Relaxed crystal structures

KMnCl3 (P4/mbm), relaxed in r2SCAN:
{"group": "P4/mbm", "cell": {"a": 6.938, "c": 5.097}, "sites": [["K", "2c", 0, 0.5, 0.5], ["Mn", "2a", 0, 0, 0], ["Cl", "2b", 0, 0, 0.5], ["Cl", "4g", 0.1978, 0.6978, 0]]}

KMn2Zn2As3 (P4mm), relaxed in r2SCAN:
{"group": "P4mm", "cell": {"a": 4.152, "c": 10.179}, "sites": [["K", "1a", 0, 0, 0], ["As", "1b", 0.5, 0.5, 0.1952], ["Mn", "2c", 0.5, 0, 0.3343], ["As", "1a", 0, 0, 0.4875], ["Zn", "2c", 0.5, 0, 0.6526], ["As", "1b", 0.5, 0.5, 0.7868]]}

KMn2Zn2As3 (P4mm), relaxed in HSE06:
{"group": "P4mm", "cell": {"a": 4.219, "c": 10.288}, "sites": [["K", "1a", 0, 0, 0], ["As", "1b", 0.5, 0.5, 0.1938], ["Mn", "2c", 0.5, 0, 0.3331], ["As", "1a", 0, 0, 0.4902], ["Zn", "2c", 0.5, 0, 0.653], ["As", "1b", 0.5, 0.5, 0.7847]]}

KMn2Zn2As3 (Pmmm), relaxed in r2SCAN:
{"group": "Pmmm", "cell": {"a": 4.129, "b": 4.122, "c": 10.237}, "sites": [["K", "1a", 0, 0, 0], ["As", "2t", 0.5, 0.5, 0.2016], ["Mn", "2r", 0, 0.5, 0.3458], ["Zn", "2s", 0.5, 0, 0.333], ["As", "1c", 0, 0, 0.5]]}

KMn2Zn2As3 (P-4m2), relaxed in r2SCAN:
{"group": "P-4m2", "cell": {"a": 4.153, "c": 10.162}, "sites": [["K", "1a", 0, 0, 0], ["As", "2f", 0.5, 0.5, 0.203], ["Mn", "2g", 0, 0.5, 0.3434], ["Zn", "2g", 0, 0.5, 0.6627], ["As", "1d", 0, 0, 0.5]]}

KMg2Mn2As3 (P4mm), relaxed in r2SCAN:
{"group": "P4mm", "cell": {"a": 4.321, "c": 10.2}, "sites": [["K", "1a", 0, 0, 0], ["As", "1b", 0.5, 0.5, 0.201], ["Mn", "2c", 0.5, 0, 0.3318], ["As", "1a", 0, 0, 0.4824], ["Mg", "2c", 0.5, 0, 0.6528], ["As", "1b", 0.5, 0.5, 0.7909]]}

KMn2Be2As3 (P4mm), relaxed in r2SCAN:
{"group": "P4mm", "cell": {"a": 3.953, "c": 10.035}, "sites": [["K", "1a", 0, 0, 0], ["As", "1b", 0.5, 0.5, 0.208], ["Mn", "2c", 0.5, 0, 0.3576], ["As", "1a", 0, 0, 0.5239], ["Be", "2c", 0.5, 0, 0.6649], ["As", "1b", 0.5, 0.5, 0.7818]]}

KMnBe3As3 (P4mm), relaxed in r2SCAN:
{"group": "P4mm", "cell": {"a": 3.853, "c": 19.889}, "sites": [["K", "1a", 0, 0, 0], ["As", "1b", 0.5, 0.5, 0.1063], ["Mn", "2c", 0.5, 0, 0.184], ["As", "1a", 0, 0, 0.2692], ["Be", "2c", 0.5, 0, 0.3413], ["As", "1b", 0.5, 0.5, 0.402], ["K", "1a", 0, 0, 0.5126], ["As", "1b", 0.5, 0.5, 0.6226], ["Be", "2c", 0.5, 0, 0.683], ["As", "1a", 0, 0, 0.7561], ["Be", "2c", 0.5, 0, 0.8293], ["As", "1b", 0.5, 0.5, 0.8896]]}

KLiMnTe2 (I-4m2), relaxed in r2SCAN:
{"group": "I-4m2", "cell": {"a": 4.47, "c": 14.893}, "sites": [["K", "2a", 0, 0, 0], ["Mn", "2c", 0, 0.5, 0.25], ["Li", "2d", 0, 0.5, 0.75], ["Te", "4e", 0, 0, 0.3581]]}

KMn2Zn2As3 (R-3m), relaxed in r2SCAN:
{"group": "R-3m", "cell": {"a": 4.162, "c": 35.001}, "sites": [["K", "3b", 0, 0, 0.5], ["As", "3a", 0, 0, 0], ["As", "6c", 0, 0, 0.2338], ["Mn", "6c", 0, 0, 0.3047], ["Zn", "6c", 0, 0, 0.0836]]}

KMn2Zn2As3 (Pmma), relaxed in r2SCAN:
{"group": "Pmma", "cell": {"a": 5.923, "b": 10.182, "c": 5.808}, "sites": [["K", "2e", 0.25, 0, 0.2567], ["Mn", "4g", 0, 0.348, 0], ["Zn", "4h", 0, 0.3312, 0.5], ["As", "2f", 0.25, 0.5, 0.2553], ["As", "4k", 0.25, 0.2036, 0.758]]}
